Relaxed surfaces of HfZr5N6 (C2/m)

Miller indices refer to the conventional cell with roughly a = 5.6 Å, b = 9.8 Å, c = 5.6 Å, beta = 109.5°. A slab's termination, or an adsorbate's site, needn't be the most stable one. Unless it was free, the lattice is the bulk crystal's, which may come from another functional.

A (131) slab (4 Hf, 24 N and 20 Zr atoms), relaxed in r2SCAN:
48
Lattice="7.2355 0 0 -2.8894 8.6841 0 0 0 21.9427" pbc="T T F"
N 4.329 1.477 7.508
N 1.493 2.904 7.494
N 5.758 4.333 7.51
N 2.902 5.749 7.505
N -2.881 8.676 7.467
Zr 2.152 0.729 7.644
Zr 5.056 6.521 7.645
N 0.003 7.233 7.563
Zr 2.194 7.964 7.649
Zr -0.707 2.155 7.676
Hf 3.625 3.612 7.652
Zr 0.734 5.049 7.652
N 3.622 3.613 9.72
Zr 7.217 0 9.845
N 2.183 0.679 9.771
N -0.72 2.17 9.84
N 0.714 5.103 9.767
N -2.12 6.524 9.762
N 2.128 7.942 9.77
Zr 4.353 1.444 9.88
Zr 1.44 2.893 9.868
Zr 5.793 4.331 9.881
Zr 2.908 5.791 9.878
Hf 0.009 7.233 9.885
Zr 2.19 0.717 12.098
Hf 6.509 2.169 12.057
Zr 3.61 3.61 12.065
Zr 0.725 5.07 12.062
Zr -2.158 6.509 12.074
N 0.002 7.231 12.103
Zr 2.164 7.958 12.062
N -0.011 0.038 12.172
N 4.39 1.46 12.173
N 1.402 2.877 12.18
N 5.804 4.298 12.176
N 2.895 5.789 12.223
Zr 4.324 1.437 14.294
Zr 1.462 2.881 14.298
Zr 5.784 4.353 14.291
Hf 2.893 5.79 14.291
Zr -0.011 7.247 14.266
Zr -2.87 8.672 14.299
N -0.72 2.168 14.38
N 3.615 3.652 14.438
N 0.76 5.069 14.433
N 5.025 6.497 14.448
N 2.189 7.925 14.434
N 2.163 0.725 14.476

A (131) slab with O added as an adsorbate (4 Hf, 24 N, 1 O and 20 Zr atoms), relaxed in r2SCAN with the first 24 atoms held:
49
Lattice="7.2355 0 0 -2.8894 8.6841 0 0 0 21.9427" pbc="T T F"
N 1.493 2.904 6.244
N -2.881 8.676 6.217
N 4.329 1.477 6.258
N 5.758 4.333 6.26
N 2.902 5.749 6.255
N 0.003 7.233 6.313
Zr 2.152 0.729 6.394
Zr -0.707 2.155 6.426
Hf 3.625 3.612 6.402
Zr 0.734 5.049 6.402
Zr 5.056 6.521 6.395
Zr 2.194 7.964 6.399
N 2.183 0.679 8.521
N 3.622 3.613 8.47
N 0.714 5.103 8.517
N -2.12 6.524 8.512
N 2.128 7.942 8.52
Zr 7.217 0 8.595
Zr 4.353 1.444 8.63
N -0.72 2.17 8.59
Zr 1.44 2.893 8.618
Zr 5.793 4.331 8.631
Zr 2.908 5.791 8.628
Hf 0.009 7.233 8.635
Hf 6.505 2.12 10.82
Zr 3.647 3.577 10.797
Zr 0.716 5.068 10.8
Zr 5.035 6.553 10.801
Zr 2.181 7.984 10.804
Zr 2.186 0.716 10.852
N 1.428 2.878 10.93
N -1.434 4.318 10.918
N -0.006 7.238 10.884
N 0.003 0.032 11.013
N 4.37 1.45 11.024
N 2.891 5.77 10.955
N -0.631 2.322 12.957
Zr 1.484 2.892 13.039
Zr -1.441 4.35 13.018
Hf 2.886 5.772 13.013
Zr -0.037 7.231 13.021
N 2.089 7.776 12.985
N 2.165 0.718 13.201
N 3.647 3.624 13.191
N 0.756 5.064 13.166
N 4.991 6.527 13.192
Zr 7.095 0.054 13.339
Zr 4.469 1.393 13.324
O 5.784 0.735 14.738

A (131) slab with O added as an adsorbate (4 Hf, 24 N, 1 O and 20 Zr atoms), relaxed in r2SCAN with the first 24 atoms held:
49
Lattice="7.2355 0 0 -2.8894 8.6841 0 0 0 21.9427" pbc="T T F"
N 1.493 2.904 6.244
N -2.881 8.676 6.217
N 4.329 1.477 6.258
N 5.758 4.333 6.26
N 2.902 5.749 6.255
N 0.003 7.233 6.313
Zr 2.152 0.729 6.394
Zr -0.707 2.155 6.426
Hf 3.625 3.612 6.402
Zr 0.734 5.049 6.402
Zr 5.056 6.521 6.395
Zr 2.194 7.964 6.399
N 2.183 0.679 8.521
N 3.622 3.613 8.47
N 0.714 5.103 8.517
N -2.12 6.524 8.512
N 2.128 7.942 8.52
Zr 7.217 0 8.595
Zr 4.353 1.444 8.63
N -0.72 2.17 8.59
Zr 1.44 2.893 8.618
Zr 5.793 4.331 8.631
Zr 2.908 5.791 8.628
Hf 0.009 7.233 8.635
Zr 2.226 0.74 10.821
Hf 6.464 2.148 10.828
Zr 3.625 3.575 10.799
Zr 0.728 5.064 10.808
Zr -2.159 6.506 10.815
Zr 2.152 7.994 10.809
N 4.375 1.456 10.923
N 5.8 4.294 10.941
N 0.006 7.244 10.875
N 0.002 0.036 10.955
N 1.407 2.874 10.954
N 2.897 5.785 10.975
Zr 5.785 4.355 13.048
Hf 2.897 5.786 13.038
Zr -0.004 7.222 13.02
N 2.139 0.719 13.13
N -0.687 2.172 13.089
Zr 1.455 2.894 13.056
N 3.607 3.663 13.12
N 2.19 7.902 13.124
Zr 4.352 8.663 13.061
N 0.768 5.062 13.18
N 5.019 6.502 13.195
Zr 4.348 1.441 13.61
O 4.401 1.464 15.389

A (131) slab with O added as an adsorbate (4 Hf, 24 N, 1 O and 20 Zr atoms), relaxed in r2SCAN with the first 24 atoms held:
49
Lattice="7.2355 0 0 -2.8894 8.6841 0 0 0 21.9427" pbc="T T F"
N 1.493 2.904 6.244
N -2.881 8.676 6.217
N 4.329 1.477 6.258
N 5.758 4.333 6.26
N 2.902 5.749 6.255
N 0.003 7.233 6.313
Zr 2.152 0.729 6.394
Zr -0.707 2.155 6.426
Hf 3.625 3.612 6.402
Zr 0.734 5.049 6.402
Zr 5.056 6.521 6.395
Zr 2.194 7.964 6.399
N 2.183 0.679 8.521
N 3.622 3.613 8.47
N 0.714 5.103 8.517
N -2.12 6.524 8.512
N 2.128 7.942 8.52
Zr 7.217 0 8.595
Zr 4.353 1.444 8.63
N -0.72 2.17 8.59
Zr 1.44 2.893 8.618
Zr 5.793 4.331 8.631
Zr 2.908 5.791 8.628
Hf 0.009 7.233 8.635
Zr 2.145 0.723 10.827
Hf 6.512 2.129 10.821
Zr 3.604 3.653 10.829
Zr 0.768 5.082 10.817
Zr 5.017 6.514 10.782
Zr 2.214 7.956 10.791
N 4.362 1.457 10.925
N 1.394 2.882 10.948
N -1.411 4.305 10.932
N -0.007 7.239 10.874
N -0.003 0.03 11.009
N 2.889 5.801 11.047
N -2.041 6.428 12.942
Zr 4.304 1.472 13.025
Zr 5.792 4.331 13.032
Zr -0.005 7.247 13.001
N 2.019 8.033 12.952
N 6.505 2.14 13.15
Zr 1.464 2.896 13.067
N 2.132 0.702 13.206
N 3.623 3.699 13.231
N 0.778 5.099 13.193
Hf 2.956 5.887 13.288
Zr 4.275 8.57 13.341
O 3.612 7.225 14.705

A (131) slab (4 Hf, 24 N and 20 Zr atoms), relaxed in HSE06+D4 with the first 24 atoms held:
48
Lattice="7.2355 0 0 -2.8894 8.6841 0 0 0 21.9427" pbc="T T F"
N 1.493 2.904 6.244
N -2.881 8.676 6.217
N 4.329 1.477 6.258
N 5.758 4.333 6.26
N 2.902 5.749 6.255
N 0.003 7.233 6.313
Zr 2.152 0.729 6.394
Zr -0.707 2.155 6.426
Hf 3.625 3.612 6.402
Zr 0.734 5.049 6.402
Zr 5.056 6.521 6.395
Zr 2.194 7.964 6.399
N 2.183 0.679 8.521
N 3.622 3.613 8.47
N 0.714 5.103 8.517
N -2.12 6.524 8.512
N 2.128 7.942 8.52
Zr 7.217 0 8.595
Zr 4.353 1.444 8.63
N -0.72 2.17 8.59
Zr 1.44 2.893 8.618
Zr 5.793 4.331 8.631
Zr 2.908 5.791 8.628
Hf 0.009 7.233 8.635
Zr 2.186 0.715 10.829
Hf 6.506 2.172 10.781
Zr 3.619 3.607 10.794
Zr 0.721 5.066 10.785
Zr -2.154 6.504 10.795
N 0.006 7.228 10.823
Zr 2.164 7.961 10.79
N 7.221 0.028 10.882
N 4.385 1.45 10.881
N 1.411 2.88 10.888
N -1.43 4.307 10.887
N 2.893 5.792 10.925
Zr 4.315 1.435 12.989
Zr 1.469 2.875 12.988
Zr 5.781 4.353 12.983
Hf 2.897 5.788 12.988
Zr -0.013 7.255 12.965
Zr -2.862 8.671 12.993
N -0.718 2.167 13.078
N 3.616 3.647 13.138
N 0.76 5.061 13.126
N 5.027 6.501 13.142
N 2.19 7.928 13.127
N 2.16 0.726 13.183

A (131) slab with O added as an adsorbate (4 Hf, 24 N, 1 O and 20 Zr atoms), relaxed in HSE06+D4 with the first 24 atoms held:
49
Lattice="7.2355 0 0 -2.8894 8.6841 0 0 0 21.9427" pbc="T T F"
N 1.493 2.904 6.244
N -2.881 8.676 6.217
N 4.329 1.477 6.258
N 5.758 4.333 6.26
N 2.902 5.749 6.255
N 0.003 7.233 6.313
Zr 2.152 0.729 6.394
Zr -0.707 2.155 6.426
Hf 3.625 3.612 6.402
Zr 0.734 5.049 6.402
Zr 5.056 6.521 6.395
Zr 2.194 7.964 6.399
N 2.183 0.679 8.521
N 3.622 3.613 8.47
N 0.714 5.103 8.517
N -2.12 6.524 8.512
N 2.128 7.942 8.52
Zr 7.217 0 8.595
Zr 4.353 1.444 8.63
N -0.72 2.17 8.59
Zr 1.44 2.893 8.618
Zr 5.793 4.331 8.631
Zr 2.908 5.791 8.628
Hf 0.009 7.233 8.635
Zr 2.188 0.714 10.826
Hf 6.501 2.119 10.791
Zr 3.652 3.578 10.766
Zr 0.719 5.071 10.773
Zr 5.035 6.552 10.771
Zr 2.181 7.985 10.778
N 1.435 2.884 10.893
N -1.433 4.324 10.888
N 2.893 5.769 10.917
N -0.007 7.234 10.855
N 0.004 0.027 10.98
N 4.365 1.449 10.991
N -0.62 2.332 12.913
N 2.082 7.77 12.934
Zr 1.482 2.888 12.98
Zr -1.434 4.35 12.966
Hf 2.884 5.771 12.968
Zr -0.032 7.234 12.965
N 3.656 3.623 13.132
N 0.757 5.059 13.121
N 4.995 6.524 13.136
N 2.167 0.72 13.154
Zr 7.098 0.055 13.269
Zr 4.471 1.39 13.257
O 5.786 0.731 14.651
